Relaxed structures: amorphous SiO2/HfO2 with an oxide layer of 50% Tc and 50% Ti

Each slab has the added oxide between SiO2 below and HfO2 above. Learned potentials melted, quenched and relaxed it. DFT then relaxed only its middle, for up to 12 steps.

A slab (Hf24O118Si24Tc4Ti4), relaxed in r2SCAN:
174
Lattice="10.5 0 0 0 10.5 0 0 0 31" pbc="T T F"
O 1.002 2.716 5.445
O 2.104 0.169 5.508
O 2.278 7.878 5.467
O 9.487 4.816 5.562
O 1.642 5.239 5.574
O 3.65 2.209 5.71
O 10.461 9.365 5.769
Si 0.465 4.179 5.987
Si 1.547 9.244 6.049
Si 2.14 1.703 6.06
O 7.857 9.764 6.116
O 6.905 5.936 6.21
O 4.192 6.049 6.152
Si 2.596 6.413 6.172
O 9.032 7.354 6.153
O 5.622 3.816 6.309
Si 8.516 5.862 6.423
O 6.033 1.217 6.482
Si 9.152 8.893 6.581
Si 4.952 2.414 6.658
Si 5.515 5.344 6.825
Si 6.982 0.121 7.184
O 0.287 3.91 7.577
O 2.01 1.713 7.696
O 2.138 6.531 7.727
O 1.738 9.137 7.652
O 8.753 5.523 7.987
O 6.092 9.52 8.014
O 8.085 0.843 8.167
O 4.447 2.524 8.208
O 9.304 9.105 8.216
O 5.449 5.414 8.461
Si 2.284 7.912 8.549
O 3.814 0.083 8.576
Si 3.244 1.565 8.738
Si 9.769 4.477 8.677
O 3.886 8.082 8.798
Si 4.805 9.402 8.985
Si 8.915 10.344 9.17
O 8.918 3.322 9.445
O 0.165 5.198 9.805
Si 6.043 5.859 9.921
O 6.745 7.255 9.936
O 1.442 7.796 9.904
O 10.278 0.251 10
O 2.803 2.049 10.215
O 7.857 10.164 10.388
O 6.859 4.561 10.569
O 5.062 9.708 10.564
Si 8.109 3.603 10.838
O 4.712 5.923 10.965
Si 0.183 4.909 11.386
O 7.628 2.172 11.46
Si 1.34 7.677 11.499
Si 0.096 0.031 11.595
Si 2.112 2.39 11.625
Si 7.83 0.579 11.722
O 1.351 3.806 11.701
O 9.235 4.303 11.831
O 1.173 1.144 12.043
O 0.553 6.356 12.036
O 0.65 9.058 11.992
Si 4.319 6.901 12.139
O 2.855 7.559 12.069
Si 5.315 9.638 12.133
O 9.254 0.335 12.46
O 5.328 8.085 12.603
O 6.612 10.482 12.604
O 3.242 2.395 12.819
O 4.09 10.36 12.956
O 4.282 5.949 13.56
Si 3.698 1.178 13.756
O 4.985 1.727 14.648
O 2.567 0.805 14.878
O 2.789 7.753 15.045
O 6.167 4.253 15.204
Tc 4.019 6.649 15.195
O 0.073 9.961 15.303
O 8.992 6.593 15.657
O 5.385 7.475 15.764
Tc 5.843 2.753 15.871
Tc 1.156 0.515 16.003
O 0.396 1.967 16.284
O 7.338 1.967 16.331
O 3.551 5.401 16.313
O 7.483 9.425 16.711
O 4.878 2.961 17.223
O 4.158 9.465 17.184
Tc 8.705 6.302 17.277
Ti 7.809 0.438 17.546
O 1.736 10.363 17.484
O 8.863 4.639 17.566
O 7.069 6.807 17.688
O 2.04 7.338 17.683
Hf 5.919 8.684 17.803
O 9.847 7.197 18.235
O 9.379 0.4 18.314
O 1.347 4.141 18.277
Ti 2.931 8.783 18.342
Hf 2.65 5.586 18.357
O 4.42 7.311 18.537
O 6.275 0.168 18.556
O 6.57 8.482 19.807
Hf 0.192 3.82 19.912
O 3.996 5.18 19.919
O 1.413 8.951 19.877
O 3.933 9.432 19.882
O 1.229 1.925 20.017
O 1.491 5.947 20.005
O 3.966 2.247 20.11
O 6.401 2.327 20.1
O 9.268 2.376 20.105
O 9.424 5.457 20.239
O 9.321 9.048 20.244
Hf 10.221 0.458 20.251
Hf 5.118 0.592 20.319
O 6.522 5.35 20.435
Hf 5.304 6.973 20.414
Hf 10.365 7.333 20.41
Ti 5.149 3.719 20.69
Hf 2.486 2.07 21.578
Hf 7.81 2.221 21.584
O 3.652 7.306 21.573
Hf 7.732 9.001 21.554
Hf 2.534 9.154 21.562
O 8.799 0.426 21.7
Ti 8.024 5.492 21.669
Hf 2.574 5.559 21.676
O 3.634 0.396 21.838
O 1.132 3.907 21.787
O 6.321 0.22 21.872
O 8.846 7.227 21.852
O 1.074 0.247 21.975
O 3.684 3.833 21.982
O 8.76 3.934 22.112
O 1.112 7.369 22.066
O 6.307 7.47 22.1
O 6.22 3.624 22.152
O 2.215 2.087 23.702
O 7.462 2.082 23.69
O 2.218 5.584 23.709
O 7.465 5.589 23.693
O 2.215 9.079 23.702
O 7.463 9.081 23.697
O 4.935 2.075 23.89
O 10.19 2.085 23.892
O 4.94 5.578 23.899
O 10.191 5.582 23.896
O 4.939 9.075 23.896
O 10.19 9.083 23.89
Hf 0.806 0.332 24.182
Hf 6.052 0.328 24.179
Hf 0.808 3.833 24.191
Hf 6.051 3.827 24.174
Hf 0.809 7.332 24.187
Hf 6.057 7.328 24.184
Hf 3.471 2.074 25.287
Hf 8.718 2.082 25.276
Hf 3.474 5.575 25.292
Hf 8.718 5.582 25.279
Hf 3.471 9.074 25.288
Hf 8.721 9.082 25.279
O 7.427 0.338 25.648
O 7.426 3.834 25.642
O 2.179 0.331 25.653
O 4.622 0.324 25.712
O 9.868 0.332 25.705
O 2.179 3.827 25.666
O 4.622 3.822 25.709
O 9.866 3.831 25.712
O 2.179 7.334 25.664
O 4.622 7.324 25.715
O 7.428 7.333 25.658
O 9.868 7.334 25.705

A slab (Hf24O118Si24Tc4Ti4), relaxed in r2SCAN:
174
Lattice="10.5 0 0 0 10.5 0 0 0 31" pbc="T T F"
O 3.56 4.599 5.335
O 1.228 3.155 5.538
O 6.222 5.467 5.59
O 5.62 2.829 5.662
O 1.014 5.761 5.688
O 0.452 0.403 5.933
O 6.392 0.08 6.046
Si 5.069 4.354 5.982
Si 2.032 4.522 5.987
O 8.871 6.285 6.003
O 6.923 8.059 6.111
O 0.21 8.219 6.193
Si 7.275 6.494 6.345
Si 0.953 1.858 6.499
Si 10.4 6.647 6.49
Si 6.131 1.59 6.614
Si 7.186 9.444 6.925
Si 10.399 9.663 6.866
O 8.786 9.761 7.036
O 2.431 1.623 7.109
O 7.603 1.926 7.173
O 10.278 2.245 7.553
O 4.848 4.446 7.589
O 2.263 4.556 7.599
O 5.017 1.381 7.767
O 8.531 4.134 7.929
O 7.056 6.276 7.936
Si 8.781 2.547 8.061
O 0.083 6.417 8.1
Si 3.51 1.493 8.301
O 0.661 9.747 8.311
O 6.623 9.384 8.461
Si 3.548 4.322 8.558
Si 7.683 5.137 8.867
O 3.064 0.186 9.11
O 3.448 2.837 9.205
O 8.623 2.089 9.591
Si 10.321 6.034 9.638
Si 1.563 10.265 9.55
O 6.573 4.403 9.762
O 3.628 5.379 9.755
O 8.754 5.76 9.879
Si 6.556 9.363 10.085
O 0.826 1.048 10.234
O 0.62 4.712 10.176
O 5.051 9.048 10.643
O 7.012 0.318 10.697
O 0.106 7.227 10.688
O 7.457 8.132 10.668
O 1.794 9.172 10.707
Si 7.993 1.581 10.988
Si 6.548 4.303 11.388
Si 3.799 5.288 11.363
O 7.27 2.867 11.727
Si 0.354 1.327 11.762
O 4.989 4.285 11.812
Si 0.935 4.416 11.755
O 4.01 6.812 11.812
O 9.251 1.08 11.896
O 2.493 4.659 12.04
O 7.139 5.691 11.991
Si 4.644 8.278 12.03
Si 7.379 7.306 12.099
O 0.607 2.883 12.155
Si 10.36 7.104 12.298
Si 1.868 9.303 12.319
O 1.205 0.268 12.696
O 0.12 5.519 12.651
O 8.86 7.522 12.749
O 6.066 8.019 12.821
O 3.441 9.14 12.753
O 0.955 8.115 12.969
O 2.862 5.864 14.614
O 7.445 6.154 14.911
O 9.537 9.67 15.603
O 0.98 4.141 15.748
Tc 2.524 4.943 15.945
O 3.712 3.76 16.177
Ti 7.684 5.75 16.47
O 0.843 1.062 16.638
O 8.823 4.305 16.69
O 1.356 8.873 16.799
Tc 0.037 10.032 16.87
O 8.94 1.439 17.126
Hf 10.149 3 17.115
O 6.293 0.181 17.249
O 5.964 5.881 17.362
O 2.548 5.971 17.369
O 3.92 1.382 17.453
O 8.326 7.272 17.512
O 4.052 8.117 17.523
O 1.775 3.196 18.112
Hf 4.75 9.935 18.148
Hf 7.46 1.26 18.363
O 0.327 6.854 18.404
O 9.821 9.533 18.381
Tc 3.38 2.699 18.458
Ti 5.173 6.9 18.504
Hf 2.162 7.718 18.526
O 6.814 3.042 18.718
O 4.377 4.05 18.775
Ti 9.257 7.454 18.895
O 9.953 3.044 19.041
O 6.095 8.498 18.981
O 2.814 9.654 19.202
O 5.597 0.485 19.812
O 3.536 7.042 19.897
O 3.43 1.875 19.963
O 8.605 5.749 19.965
O 8.18 0.416 20.152
O 5.756 6.04 20.155
O 1.212 1.049 20.34
Hf 6.442 4.13 20.314
Hf 9.954 4.316 20.483
O 1.261 4.968 20.464
O 1.3 8.021 20.541
O 8.52 8.213 20.601
Hf 6.783 9.335 20.707
Ti 2.843 9.098 21.015
O 8.069 3.247 21.181
O 4.701 9.117 21.171
O 5.344 2.923 21.375
Hf 4.764 1.143 21.595
Hf 8.497 1.437 21.842
Hf 1.583 6.388 21.804
Hf 4.734 6.884 21.839
Tc 1.185 1.579 21.916
Hf 8.128 6.646 21.875
O 10.312 2.757 21.964
O 2.491 2.641 22.091
O 2.831 0.172 22.206
O 6.577 7.935 22.194
O 6.666 0.38 22.257
O 6.649 5.326 22.304
O 3.287 5.404 22.33
O 10.026 5.704 22.293
O 10.205 0.273 22.354
O 2.978 7.857 22.397
O 1.337 1.322 23.971
O 4.84 1.325 23.968
O 8.331 1.328 23.972
O 1.353 6.571 23.964
O 4.846 6.574 23.964
O 8.339 6.576 23.97
O 1.345 4.044 24.163
O 4.845 4.046 24.166
O 8.345 4.049 24.174
O 1.342 9.296 24.16
O 4.846 9.299 24.159
O 8.344 9.298 24.162
Hf 3.097 5.162 24.45
Hf 3.094 10.413 24.448
Hf 6.594 5.165 24.456
Hf 10.098 5.159 24.453
Hf 6.593 10.417 24.451
Hf 10.093 10.412 24.453
Hf 1.347 7.824 25.549
Hf 4.846 7.827 25.548
Hf 1.343 2.575 25.556
Hf 4.842 2.576 25.556
Hf 8.341 2.576 25.56
Hf 8.345 7.828 25.553
O 3.092 1.282 25.923
O 6.586 1.283 25.929
O 10.087 1.28 25.926
O 3.101 6.532 25.921
O 6.591 6.534 25.928
O 10.102 6.53 25.92
O 3.091 3.725 25.981
O 6.592 3.726 25.985
O 10.097 3.721 25.986
O 3.095 8.975 25.973
O 6.597 8.977 25.976
O 10.095 8.971 25.979

A slab (Hf24O118Si24Tc4Ti4), relaxed in r2SCAN:
174
Lattice="10.5 0 0 0 10.5 0 0 0 31" pbc="T T F"
O 8.038 7.598 5.436
O 1.297 8.131 5.521
O 9.515 9.741 5.458
O 1.614 5.299 5.638
O 1.598 0.231 5.685
O 8.597 4.931 5.821
O 2.584 2.646 5.935
O 6.602 9.758 5.914
Si 0.568 9.525 6.019
Si 8.099 9.102 6.065
O 4.185 0.449 6.396
O 0.085 3.268 6.433
Si 1.607 3.85 6.443
Si 8.619 6.443 6.399
Si 1.216 6.733 6.362
Si 2.69 1.112 6.518
O 10.165 6.702 6.801
Si 9.147 3.828 6.897
O 7.977 2.748 7.063
Si 5.559 10.349 7.054
O 0.426 9.484 7.645
O 2.138 6.81 7.697
O 8.351 9.051 7.677
O 6.371 1.012 7.801
O 7.773 6.522 7.772
O 2.039 4.202 7.961
O 2.243 1.185 8.087
O 9.152 0.88 8.263
Si 7.746 1.691 8.258
O 5.19 9.317 8.286
O 9.245 4.48 8.405
Si 9.56 9.828 8.433
Si 2.451 5.575 8.709
O 6.657 4.666 9.032
Si 8.066 5.465 8.953
O 4.051 5.562 8.955
Si 2.66 1.264 9.612
O 4.165 0.691 9.837
Si 4.941 9.77 9.802
O 7.458 1.948 9.862
Si 5.238 4.914 9.935
O 1.616 5.854 10.042
O 9.74 9.437 9.972
O 2.527 2.73 10.248
O 8.629 6.21 10.27
O 1.651 0.298 10.418
O 6.415 9.993 10.413
O 4.1 8.651 10.619
O 4.579 3.703 10.771
Si 7.085 0.84 11.007
O 5.801 5.864 11.213
Si 1.644 5.882 11.645
Si 9.502 9.687 11.554
O 8.394 0.327 11.778
Si 3.117 3.155 11.764
Si 9.125 6.626 11.754
Si 1.643 0.42 12.041
O 6.067 1.35 12.131
O 0.093 6.025 12.101
O 9.099 8.209 12.074
Si 3.446 8.508 12.086
O 2.352 4.554 12.205
O 2.512 7.173 12.174
O 0.214 10.281 12.444
O 2.069 1.902 12.491
Si 6.549 5.373 12.578
O 2.715 9.838 12.594
O 6.738 3.778 12.69
O 8.027 5.998 12.768
Si 5.74 2.569 13.101
O 4.184 2.919 13.053
O 4.593 8.347 13.223
O 5.76 5.781 13.962
O 0.491 7.762 14.302
O 6.143 2.14 14.65
Hf 4.61 7.177 14.706
O 1.03 2.372 15.374
O 3.255 3.971 15.418
O 0.614 5.427 15.716
O 8.724 6.877 15.729
Tc 10.489 6.994 15.696
O 3.574 1.117 15.852
O 6.127 7.602 15.909
Tc 2.569 2.558 15.995
O 8.378 4.29 16.115
O 3.229 7.141 16.1
Ti 6.641 2.744 16.238
O 5.94 4.466 16.247
Ti 6.992 5.9 16.172
O 8.343 1.964 16.837
O 0.631 7.897 17.057
O 7.987 9.415 17.204
O 5.213 9.564 17.536
O 5.636 2.085 17.582
Tc 9.093 3.984 17.723
Ti 6.584 8.441 17.69
Ti 8.745 0.465 17.815
O 2.561 2.581 17.784
O 6.785 6.338 17.91
Hf 2.712 7.713 17.897
Hf 4.06 0.623 17.951
O 2.57 9.664 18.029
O 0.038 3.088 18.068
O 9.483 5.575 18.09
O 10.452 0.165 18.155
O 1.416 5.991 18.513
O 7.877 3.633 18.889
O 4.273 7.365 19.188
O 7.921 0.962 19.396
O 7.069 8.128 19.544
O 5.086 0.853 19.663
O 2.592 0.99 19.652
Hf 1.046 9.995 19.738
Hf 1.48 2.741 19.783
O 2.664 4.415 19.848
O 1.771 8.021 19.843
Hf 6.329 2.424 19.918
O 5.547 4.343 19.891
Hf 5.961 6.311 19.956
Tc 0.908 5.908 20.167
O 0.168 4.349 20.445
O 9.967 6.827 20.459
O 0.138 1.418 20.566
O 9.798 9.462 20.646
Hf 8.335 8.101 21.141
Hf 3.422 7.976 21.182
Hf 3.805 0.726 21.327
Hf 8.82 0.824 21.252
Hf 3.928 4.234 21.344
O 4.656 9.43 21.346
O 7.534 2.388 21.528
O 4.913 2.492 21.494
O 4.542 6.228 21.452
O 7.257 6.396 21.52
O 1.91 6.215 21.637
O 2.134 9.792 21.639
O 2.329 2.681 21.665
O 7.496 9.782 21.758
O 3.336 0.927 23.334
O 8.586 0.926 23.338
O 3.333 4.427 23.336
O 8.585 4.426 23.339
O 3.336 7.927 23.332
O 8.587 7.925 23.338
O 0.807 0.926 23.526
O 6.058 0.927 23.53
O 0.806 4.427 23.53
O 6.056 4.425 23.529
O 0.807 7.927 23.529
O 6.06 7.926 23.529
Hf 1.922 2.678 23.817
Hf 7.173 2.677 23.822
Hf 1.921 6.178 23.816
Hf 7.172 6.175 23.82
Hf 1.923 9.677 23.815
Hf 7.174 9.676 23.819
Hf 4.586 0.925 24.919
Hf 9.838 0.925 24.921
Hf 4.585 4.424 24.92
Hf 9.836 4.426 24.924
Hf 4.586 7.925 24.917
Hf 9.837 7.926 24.922
O 0.484 2.675 25.343
O 3.29 2.678 25.292
O 5.732 2.675 25.347
O 8.542 2.678 25.297
O 0.483 6.177 25.345
O 3.289 6.181 25.291
O 5.731 6.174 25.342
O 8.54 6.178 25.296
O 0.484 9.677 25.342
O 3.291 9.68 25.289
O 5.733 9.675 25.342
O 8.541 9.679 25.295

A slab (Hf24O118Si24Tc4Ti4), relaxed in r2SCAN:
174
Lattice="10.5 0 0 0 10.5 0 0 0 31" pbc="T T F"
O 3.55 8.438 5.325
O 6.117 7.909 5.387
O 0.806 8.001 5.519
O 8.722 7.001 5.558
O 2.307 5.9 5.766
Si 2.321 7.546 5.947
O 5.354 0.035 5.984
O 6.654 5.325 6.027
Si 4.986 8.916 6.012
Si 7.18 6.887 6.117
O 6.625 2.439 6.389
Si 10.06 7.42 6.423
Si 6.469 0.862 6.909
O 7.717 10.283 6.853
O 0.992 3.598 6.96
Si 6.401 3.985 6.97
Si 1.484 5.181 7.015
O 0.138 6.085 7.184
O 4.889 4.062 7.539
O 9.618 8.591 7.475
O 7.299 7.582 7.603
O 2.421 7.739 7.562
O 4.834 8.659 7.618
Si 8.091 9.01 7.84
O 7.447 4.266 8.169
O 2.571 5.163 8.241
Si 1.266 2.675 8.295
O 0.709 1.144 8.407
Si 3.432 8.661 8.412
O 2.777 10.134 8.405
O 6.251 1.048 8.534
O 2.889 2.609 8.486
Si 3.678 4.028 8.606
Si 1.495 0.041 9.33
O 7.742 9.492 9.336
O 0.612 3.505 9.526
Si 7.506 4.873 9.639
Si 6.838 0.247 9.838
O 0.634 9.241 9.842
O 8.838 5.719 9.919
O 3.682 8.158 9.897
O 4.163 4.247 10.139
O 6.219 5.753 10.088
O 7.595 3.539 10.532
O 1.955 0.695 10.729
O 5.547 10.334 10.687
O 7.829 1.034 10.853
Si 0.567 3.528 11.138
Si 5.029 5.246 11.09
Si 0.489 8.567 11.334
Si 9.399 5.922 11.432
Si 8.264 2.441 11.471
O 9.836 7.456 11.475
Si 3.492 7.892 11.474
O 9.868 2.51 11.568
O 0.22 5.011 11.65
O 4.124 6.43 11.709
O 1.958 3.039 11.79
O 1.907 7.931 11.793
Si 2.355 1.496 12.079
Si 4.973 10.447 12.199
O 3.905 1.163 12.323
O 5.732 4.541 12.361
O 4.223 9.011 12.4
O 10.485 9.669 12.384
O 8.264 5.452 12.513
O 7.64 2.83 12.952
O 6.168 0.309 13.213
Si 7.137 4.436 13.168
O 1.466 1.026 13.36
Si 0.166 0.127 13.641
O 9.263 0.836 13.944
O 3.431 3.071 14.245
Ti 7.48 0.932 14.36
O 6.945 4.686 14.719
O 0.484 9.734 15.009
O 0.216 3.535 15.413
O 5.71 7.811 15.435
O 7.137 10.262 15.643
O 7.105 2.204 15.697
Tc 3.258 2.893 15.914
O 2.182 1.635 16.241
O 0.314 6.136 16.299
Ti 6.776 3.88 16.459
O 4.88 2.481 16.601
O 2.709 4.359 16.561
O 5.362 5.363 16.631
Tc 10.35 4.572 16.685
Ti 6.007 0.746 16.784
Tc 0.226 9.513 16.79
O 8.594 4.538 16.851
Tc 5.383 7.072 16.895
O 4.568 10.165 17.041
O 9.45 8.478 17.062
O 1.662 8.818 17.425
O 3.85 7.556 17.509
O 10.415 0.444 17.617
O 6.579 7.514 18.07
O 6.557 3.791 18.232
O 0.576 4.047 18.179
O 6.738 0.76 18.329
Ti 3.52 9.482 18.402
O 2.533 0.316 18.871
O 5.119 9.322 19.771
O 10.282 2.327 20.029
O 5.206 5.905 20.032
O 2.792 8.548 19.951
O 2.386 5.748 20.146
O 7.72 5.903 20.073
O 10.399 5.9 20.075
O 0.194 9.313 20.131
O 2.325 2.48 20.152
Hf 6.516 4.259 20.18
O 7.738 9.255 20.162
Hf 6.551 0.414 20.3
Hf 1.029 0.752 20.286
O 7.348 2.317 20.337
Hf 1.017 4.116 20.341
Hf 6.436 7.555 20.348
Hf 1.119 7.475 20.522
O 4.857 3.824 21.329
O 4.855 0.718 21.409
Hf 3.79 5.775 21.531
Hf 3.799 9.261 21.544
Hf 8.94 2.339 21.614
Hf 9.026 5.846 21.637
Hf 9.141 9.33 21.647
Hf 3.59 2.322 21.661
O 10.131 0.619 21.845
O 10.145 4.07 21.835
O 4.959 7.635 21.803
O 2.341 0.46 21.934
O 7.625 4.171 22.039
O 10.19 7.575 21.975
O 7.646 0.485 22.079
O 2.387 4.099 22.106
O 2.404 7.53 22.122
O 7.637 7.537 22.061
O 3.533 2.315 23.735
O 8.783 2.312 23.734
O 3.534 5.804 23.734
O 8.783 5.809 23.733
O 3.537 9.305 23.729
O 8.789 9.307 23.733
O 1.004 2.308 23.924
O 6.254 2.309 23.928
O 1.005 5.806 23.925
O 6.255 5.807 23.93
O 1.009 9.308 23.932
O 6.26 9.306 23.922
Hf 2.12 0.559 24.214
Hf 7.372 0.559 24.21
Hf 2.124 4.058 24.216
Hf 7.373 4.058 24.216
Hf 2.124 7.556 24.212
Hf 7.375 7.557 24.215
Hf 4.786 2.307 25.321
Hf 10.035 2.308 25.319
Hf 4.786 5.806 25.322
Hf 10.037 5.807 25.319
Hf 4.788 9.305 25.314
Hf 10.036 9.306 25.321
O 0.68 0.559 25.743
O 3.489 0.56 25.685
O 5.93 0.554 25.735
O 8.737 0.561 25.686
O 0.684 4.055 25.742
O 3.49 4.065 25.695
O 5.934 4.054 25.746
O 8.741 4.065 25.692
O 0.685 7.555 25.742
O 3.493 7.558 25.684
O 5.935 7.559 25.742
O 8.743 7.559 25.691

A slab (Hf24O118Si24Tc4Ti4), relaxed in r2SCAN:
174
Lattice="10.5 0 0 0 10.5 0 0 0 31" pbc="T T F"
O 10.174 3.996 5.396
O 0.719 6.55 5.464
O 10.313 9.225 5.557
O 7.575 3.194 5.698
O 9.475 1.37 5.788
O 2.319 4.42 5.775
O 6.128 1.006 5.874
O 4.923 3.544 6.049
Si 0.816 5 6.029
Si 9.132 2.937 6.105
Si 0.765 8.012 6.168
O 2.261 8.677 6.228
O 4.152 6.164 6.317
Si 10.264 0.127 6.441
Si 6.217 2.586 6.375
Si 3.755 4.588 6.548
O 5.412 8.695 6.451
O 3.888 0.28 6.628
O 1.303 0.606 6.657
Si 5.433 10.312 6.769
Si 2.505 10.096 7.03
Si 4.936 7.294 7.194
O 0.504 5.069 7.627
O 6.242 6.45 7.641
O 9.269 3.171 7.709
O 0.287 7.834 7.712
O 9.679 10.195 7.904
O 6.409 2.52 8.001
O 3.454 4.271 8.111
O 8.171 8.088 8.062
O 6.099 10.469 8.251
Si 9.75 4.507 8.494
O 4.032 7.667 8.498
Si 9.619 8.668 8.462
O 8.523 5.543 8.62
Si 7.463 6.754 8.633
O 2.544 9.824 8.622
Si 6.594 1.3 9.062
Si 3.349 8.745 9.51
O 8.099 1.054 9.671
Si 2.993 4.245 9.682
O 2.045 2.907 10.007
O 10.102 4.017 9.954
O 9.892 8.49 10.008
O 2.03 5.481 10.12
O 6.88 7.062 10.101
O 5.684 1.613 10.353
O 4.468 9.458 10.448
O 2.286 8.139 10.549
O 4.284 4.363 10.705
Si 0.604 3.084 10.794
Si 8.83 0.889 11.143
O 10.257 1.75 11.174
O 10.34 6.551 11.351
Si 1.186 5.684 11.52
Si 9.717 8.226 11.619
Si 6.852 7.083 11.714
O 9.04 9.886 11.661
Si 6.084 1.584 11.926
O 0.958 4.116 12.042
Si 4.73 9.364 12.048
Si 5.091 4.479 12.115
O 6.285 5.587 12.125
O 7.696 1.523 12.151
Si 2.061 8.143 12.162
O 8.312 7.545 12.253
O 5.774 8.154 12.29
O 5.607 2.998 12.533
O 0.573 8.692 12.498
O 5.321 0.291 12.577
O 2.115 6.552 12.567
O 3.306 9 12.793
O 4.117 4.843 13.412
O 0.396 1.065 13.848
O 10.24 3.654 14.35
O 2.521 2.833 14.369
Tc 0.84 2.444 14.683
Ti 3.901 4.207 15.058
O 5.194 8.408 15.305
O 5.281 3.175 15.465
O 9.887 9.32 15.901
O 4.884 5.745 15.951
Tc 4.508 7.38 16.428
O 2.843 7.496 16.377
O 0.677 2.11 16.456
O 2.559 4.442 16.495
O 3.447 9.997 16.701
O 7.805 2.54 16.754
Ti 6.01 2.682 17.079
O 3.655 2.255 17.222
Tc 9.636 9.132 17.535
Ti 1.96 3.248 17.635
O 8.079 8.537 17.695
Tc 3.65 0.577 17.941
O 5.585 0.996 17.987
Hf 9.259 2.357 18.016
O 5.149 7.769 18.046
O 9.887 0.422 18.084
O 0.151 3.888 18.132
O 0.284 7.948 18.055
O 5.902 3.989 18.262
O 1.986 0.963 18.536
O 2.384 3.364 19.445
O 7.776 1.97 19.461
O 4.147 10.197 19.539
O 7.007 5.93 19.792
O 4.55 5.867 19.935
O 1.781 6.048 19.877
O 9.638 9.305 19.925
O 10.207 2.38 20.023
O 9.765 5.962 19.965
Hf 5.877 7.559 20.02
O 1.709 9.311 19.963
O 6.752 9.43 19.971
Hf 0.513 0.439 20.117
Hf 5.977 0.81 20.148
O 4.918 2.575 20.143
Ti 5.742 4.405 20.086
Hf 0.613 4.372 20.163
Hf 0.563 7.635 20.314
O 2.075 0.925 21.345
O 7.259 4.011 21.284
Hf 8.574 2.393 21.369
Hf 3.291 2.625 21.357
Hf 8.363 5.858 21.373
Hf 3.144 5.974 21.408
Hf 8.281 9.387 21.446
Hf 3.159 9.542 21.398
O 7.264 7.608 21.615
O 4.552 7.905 21.575
O 7.317 0.771 21.69
O 2.004 4.226 21.724
O 4.603 0.632 21.841
O 9.842 0.592 21.823
O 9.77 4.184 21.83
O 2.037 7.711 21.783
O 4.574 4.309 21.86
O 9.775 7.697 21.898
O 3.422 2.473 23.503
O 8.673 2.475 23.508
O 3.413 5.958 23.506
O 8.663 5.959 23.508
O 3.42 9.462 23.505
O 8.672 9.462 23.506
O 0.696 2.464 23.698
O 5.947 2.468 23.7
O 0.69 5.961 23.702
O 5.939 5.967 23.707
O 0.697 9.459 23.694
O 5.942 9.463 23.701
Hf 4.832 0.717 23.989
Hf 10.083 0.711 23.988
Hf 4.826 4.215 23.993
Hf 10.073 4.211 23.993
Hf 4.826 7.714 23.993
Hf 10.078 7.71 23.99
Hf 2.164 2.463 25.085
Hf 7.415 2.467 25.09
Hf 2.159 5.959 25.089
Hf 7.41 5.964 25.093
Hf 2.163 9.459 25.085
Hf 7.413 9.464 25.087
O 1.015 0.709 25.513
O 3.454 0.716 25.454
O 6.266 0.715 25.515
O 8.706 0.716 25.454
O 1.009 4.211 25.519
O 3.45 4.213 25.463
O 6.259 4.215 25.522
O 8.7 4.215 25.469
O 1.011 7.712 25.518
O 3.451 7.712 25.46
O 6.261 7.719 25.523
O 8.703 7.712 25.458
